Relaxed structures from a DFT study of cyclo[C(C(CH2)2)CCHC(CH3)CHCH] adsorbed on Ru(10-15)

They can include metastable forms and reference structures, such as a clean host or a free molecule. Learned potentials proposed many of the starting structures, and made any amorphous part.

A slab (C10H10Ru100), relaxed in rev-vdW-DF2 with the first 50 atoms held:
120
Lattice="14.2115 0 0 -6.4626 11.9131 0 0 0 25" pbc="T T F"
Ru 7.378 0.919 6
Ru 6.086 3.301 6
Ru 4.793 5.684 6
Ru 3.501 8.067 6
Ru 2.208 10.449 6
Ru 0.273 0.148 6.134
Ru -1.02 2.53 6.134
Ru -2.312 4.913 6.134
Ru -3.605 7.296 6.134
Ru -4.897 9.678 6.134
Ru 4.793 1.058 6.803
Ru 3.501 3.441 6.803
Ru 2.208 5.824 6.803
Ru 0.916 8.206 6.803
Ru -0.377 10.589 6.803
Ru 11.899 0.287 6.937
Ru 10.607 2.67 6.937
Ru 9.314 5.053 6.937
Ru 8.022 7.435 6.937
Ru 6.729 9.818 6.937
Ru 2.208 1.198 7.607
Ru 0.916 3.581 7.607
Ru -0.377 5.963 7.607
Ru -1.669 8.346 7.607
Ru -2.962 10.729 7.607
Ru 9.314 0.427 7.741
Ru 8.022 2.81 7.741
Ru 6.729 5.192 7.741
Ru 5.437 7.575 7.741
Ru 4.144 9.957 7.741
Ru -0.377 1.338 8.411
Ru -1.669 3.72 8.411
Ru -2.962 6.103 8.411
Ru -4.254 8.485 8.411
Ru -5.547 10.868 8.411
Ru 6.729 0.567 8.544
Ru 5.437 2.949 8.544
Ru 4.144 5.332 8.544
Ru 2.852 7.714 8.544
Ru 1.559 10.097 8.544
Ru 11.25 1.477 9.214
Ru 9.957 3.86 9.214
Ru 8.665 6.242 9.214
Ru 7.372 8.625 9.214
Ru 6.08 11.008 9.214
Ru 4.144 0.706 9.348
Ru 2.852 3.089 9.348
Ru 1.559 5.471 9.348
Ru 0.267 7.854 9.348
Ru -1.026 10.237 9.348
Ru 8.671 1.62 10.012
Ru 7.383 4.012 10.023
Ru 6.103 6.393 10.022
Ru 4.785 8.767 10.021
Ru 3.514 11.151 10.02
Ru 1.566 0.852 10.112
Ru 0.277 3.234 10.114
Ru -1.019 5.614 10.112
Ru -2.306 7.996 10.11
Ru -3.606 10.375 10.113
Ru 6.081 1.751 10.801
Ru 4.79 4.128 10.792
Ru 3.479 6.512 10.798
Ru 2.177 8.906 10.782
Ru 0.905 11.292 10.799
Ru 11.88 3.355 10.934
Ru 10.579 5.747 10.939
Ru 13.174 0.973 10.95
Ru 9.291 8.133 10.952
Ru 8.006 10.514 10.954
Ru 3.476 1.896 11.645
Ru 2.174 4.27 11.639
Ru 0.887 6.646 11.646
Ru -0.405 9.027 11.65
Ru -1.692 11.415 11.628
Ru 10.576 1.129 11.733
Ru 9.301 3.483 11.74
Ru 7.989 5.847 11.832
Ru 6.711 8.276 11.764
Ru 5.4 10.661 11.807
Ru 0.885 2.032 12.334
Ru -0.426 4.397 12.329
Ru -1.713 6.789 12.331
Ru -2.975 9.158 12.337
Ru -4.251 11.577 12.334
Ru 7.968 1.236 12.478
Ru 6.679 3.57 12.468
Ru 5.338 5.985 12.542
Ru 4.038 8.362 12.521
Ru 2.757 10.791 12.467
Ru 12.571 2.234 13.094
Ru 11.313 4.582 13.086
Ru 10.034 6.958 13.104
Ru 8.842 9.406 13.126
Ru 7.497 11.8 13.131
Ru 5.47 1.41 13.236
Ru 4.162 3.748 13.236
Ru 1.575 8.576 13.232
Ru 0.294 10.955 13.235
Ru 2.819 6.189 13.25
C 5.514 9.07 13.741
C 7.937 6.062 14.004
C 6.694 8.303 14.123
C 5.427 10.464 14.129
C 6.66 6.813 14.17
H 4.422 10.873 14.316
H 7.902 5.061 14.462
H 8.797 6.578 14.571
C 5.507 6.139 14.711
C 7.76 8.966 14.874
C 6.485 11.142 14.874
C 7.689 10.388 15.121
H 5.678 5.172 15.199
H 4.739 6.76 15.187
H 11.873 1.074 15.259
H 8.365 8.366 15.562
C 12.569 0.38 15.776
H -5.797 10.806 15.823
H 13.451 0.946 16.105
H 12.037 0.014 16.674

A slab (C10H10Ru100), relaxed in rev-vdW-DF2 with the first 50 atoms held:
120
Lattice="14.2115 0 0 -6.4626 11.9131 0 0 0 25" pbc="T T F"
Ru 7.378 0.919 6
Ru 6.086 3.301 6
Ru 4.793 5.684 6
Ru 3.501 8.067 6
Ru 2.208 10.449 6
Ru 0.273 0.148 6.134
Ru -1.02 2.53 6.134
Ru -2.312 4.913 6.134
Ru -3.605 7.296 6.134
Ru -4.897 9.678 6.134
Ru 4.793 1.058 6.803
Ru 3.501 3.441 6.803
Ru 2.208 5.824 6.803
Ru 0.916 8.206 6.803
Ru -0.377 10.589 6.803
Ru 11.899 0.287 6.937
Ru 10.607 2.67 6.937
Ru 9.314 5.053 6.937
Ru 8.022 7.435 6.937
Ru 6.729 9.818 6.937
Ru 2.208 1.198 7.607
Ru 0.916 3.581 7.607
Ru -0.377 5.963 7.607
Ru -1.669 8.346 7.607
Ru -2.962 10.729 7.607
Ru 9.314 0.427 7.741
Ru 8.022 2.81 7.741
Ru 6.729 5.192 7.741
Ru 5.437 7.575 7.741
Ru 4.144 9.957 7.741
Ru -0.377 1.338 8.411
Ru -1.669 3.72 8.411
Ru -2.962 6.103 8.411
Ru -4.254 8.485 8.411
Ru -5.547 10.868 8.411
Ru 6.729 0.567 8.544
Ru 5.437 2.949 8.544
Ru 4.144 5.332 8.544
Ru 2.852 7.714 8.544
Ru 1.559 10.097 8.544
Ru 11.25 1.477 9.214
Ru 9.957 3.86 9.214
Ru 8.665 6.242 9.214
Ru 7.372 8.625 9.214
Ru 6.08 11.008 9.214
Ru 4.144 0.706 9.348
Ru 2.852 3.089 9.348
Ru 1.559 5.471 9.348
Ru 0.267 7.854 9.348
Ru -1.026 10.237 9.348
Ru 8.658 1.619 10.022
Ru 7.397 3.996 10.037
Ru 6.083 6.384 10.006
Ru 4.797 8.767 10.01
Ru 3.505 11.159 10.024
Ru 1.572 0.848 10.112
Ru 0.274 3.228 10.111
Ru -1.017 5.616 10.11
Ru -2.31 7.997 10.111
Ru -3.599 10.383 10.113
Ru 6.082 1.751 10.786
Ru 4.778 4.142 10.791
Ru 3.494 6.526 10.796
Ru 2.207 8.896 10.796
Ru 0.905 11.277 10.796
Ru 10.591 5.742 10.95
Ru 9.296 8.127 10.93
Ru 8.001 10.51 10.934
Ru 13.168 0.988 10.954
Ru 11.888 3.368 10.956
Ru 3.466 1.884 11.64
Ru 2.193 4.261 11.635
Ru 0.894 6.653 11.635
Ru -0.41 9.031 11.637
Ru -1.704 11.409 11.643
Ru 8.012 5.909 11.709
Ru 6.707 8.261 11.744
Ru 5.422 10.624 11.73
Ru 10.615 1.099 11.767
Ru 9.283 3.522 11.819
Ru 0.894 2.015 12.337
Ru -0.367 4.423 12.331
Ru -1.69 6.806 12.332
Ru -3.004 9.165 12.328
Ru -4.303 11.557 12.328
Ru 6.684 3.713 12.537
Ru 5.358 6.015 12.467
Ru 4.094 8.393 12.476
Ru 2.778 10.71 12.474
Ru 7.933 1.141 12.668
Ru 11.375 4.669 13.129
Ru 10.01 7.006 13.088
Ru 8.702 9.343 13.086
Ru 7.447 11.701 13.092
Ru 5.413 1.397 13.24
Ru 12.712 2.249 13.151
Ru 4.126 3.824 13.232
Ru 2.887 6.191 13.229
Ru 1.598 8.548 13.233
Ru 0.261 10.86 13.243
C 9.623 1.823 13.612
C 9.274 3.171 14.083
C 10.767 1.159 14.192
H 10.764 0.07 14.309
C 7.826 3.221 14.415
C 7.26 1.856 14.616
C 7.081 4.403 14.639
H 7.593 5.369 14.658
C 10.277 3.959 14.799
H 6.172 1.929 14.981
C 11.727 1.89 14.993
C 11.54 3.321 15.119
H 6.183 4.346 15.26
H 7.769 1.232 15.366
H 9.928 4.774 15.444
H 12.854 0.15 15.626
H -2.003 3.842 15.809
C 12.569 1.149 16.004
H -0.724 1.704 16.244
H 12.002 0.999 16.942

A slab (C10H10Ru100), relaxed in rev-vdW-DF2 with the first 50 atoms held:
120
Lattice="14.2115 0 0 -6.4626 11.9131 0 0 0 25" pbc="T T F"
Ru 7.378 0.919 6
Ru 6.086 3.301 6
Ru 4.793 5.684 6
Ru 3.501 8.067 6
Ru 2.208 10.449 6
Ru 0.273 0.148 6.134
Ru -1.02 2.53 6.134
Ru -2.312 4.913 6.134
Ru -3.605 7.296 6.134
Ru -4.897 9.678 6.134
Ru 4.793 1.058 6.803
Ru 3.501 3.441 6.803
Ru 2.208 5.824 6.803
Ru 0.916 8.206 6.803
Ru -0.377 10.589 6.803
Ru 11.899 0.287 6.937
Ru 10.607 2.67 6.937
Ru 9.314 5.053 6.937
Ru 8.022 7.435 6.937
Ru 6.729 9.818 6.937
Ru 2.208 1.198 7.607
Ru 0.916 3.581 7.607
Ru -0.377 5.963 7.607
Ru -1.669 8.346 7.607
Ru -2.962 10.729 7.607
Ru 9.314 0.427 7.741
Ru 8.022 2.81 7.741
Ru 6.729 5.192 7.741
Ru 5.437 7.575 7.741
Ru 4.144 9.957 7.741
Ru -0.377 1.338 8.411
Ru -1.669 3.72 8.411
Ru -2.962 6.103 8.411
Ru -4.254 8.485 8.411
Ru -5.547 10.868 8.411
Ru 6.729 0.567 8.544
Ru 5.437 2.949 8.544
Ru 4.144 5.332 8.544
Ru 2.852 7.714 8.544
Ru 1.559 10.097 8.544
Ru 11.25 1.477 9.214
Ru 9.957 3.86 9.214
Ru 8.665 6.242 9.214
Ru 7.372 8.625 9.214
Ru 6.08 11.008 9.214
Ru 4.144 0.706 9.348
Ru 2.852 3.089 9.348
Ru 1.559 5.471 9.348
Ru 0.267 7.854 9.348
Ru -1.026 10.237 9.348
Ru 8.671 1.629 10.018
Ru 7.395 4.006 10.032
Ru 6.08 6.386 10.005
Ru 4.798 8.77 10.011
Ru 3.509 11.156 10.015
Ru 1.572 0.855 10.117
Ru 0.272 3.228 10.115
Ru -1.018 5.615 10.113
Ru -2.308 7.999 10.114
Ru -3.596 10.385 10.113
Ru 6.046 1.75 10.785
Ru 4.768 4.143 10.783
Ru 3.494 6.528 10.796
Ru 2.209 8.893 10.795
Ru 0.89 11.257 10.771
Ru 10.591 5.746 10.948
Ru 9.299 8.13 10.931
Ru 8.002 10.512 10.935
Ru 13.172 0.988 10.956
Ru 11.882 3.37 10.961
Ru 2.183 4.265 11.642
Ru 0.892 6.654 11.638
Ru -1.707 11.425 11.646
Ru 3.49 1.873 11.651
Ru 8.019 5.919 11.696
Ru 6.708 8.267 11.739
Ru -0.408 9.036 11.651
Ru 5.425 10.628 11.733
Ru 10.604 1.11 11.768
Ru 9.282 3.508 11.843
Ru 0.89 2.018 12.344
Ru -0.378 4.419 12.338
Ru -1.692 6.797 12.334
Ru -3.002 9.168 12.329
Ru -4.298 11.557 12.325
Ru 7.971 1.151 12.456
Ru 6.694 3.729 12.524
Ru 5.353 6.018 12.468
Ru 4.097 8.392 12.474
Ru 2.79 10.711 12.458
Ru 12.682 2.252 13.14
Ru 11.338 4.657 13.145
Ru 10.018 7.012 13.091
Ru 8.705 9.347 13.088
Ru 7.444 11.701 13.095
Ru 4.122 3.822 13.225
Ru 2.886 6.199 13.232
Ru 1.599 8.564 13.234
Ru 0.294 10.929 13.227
Ru 5.56 1.47 13.299
C 9.391 1.821 13.724
C 10.609 1.187 14.163
C 9.066 3.171 14.155
H 10.618 0.096 14.284
H 7.836 5.586 14.401
C 7.621 3.418 14.488
C 7.132 4.752 14.496
C 10.125 3.968 14.792
C 11.603 1.912 14.937
C 6.738 2.311 14.957
C 11.391 3.337 15.102
H 6.24 4.987 15.085
H 7.289 1.465 15.392
H 9.818 4.816 15.413
H 12.727 0.165 15.558
H 5.96 2.677 15.648
H 12.053 3.851 15.804
C 12.439 1.16 15.946
H -0.857 1.71 16.205
H 11.863 0.994 16.875
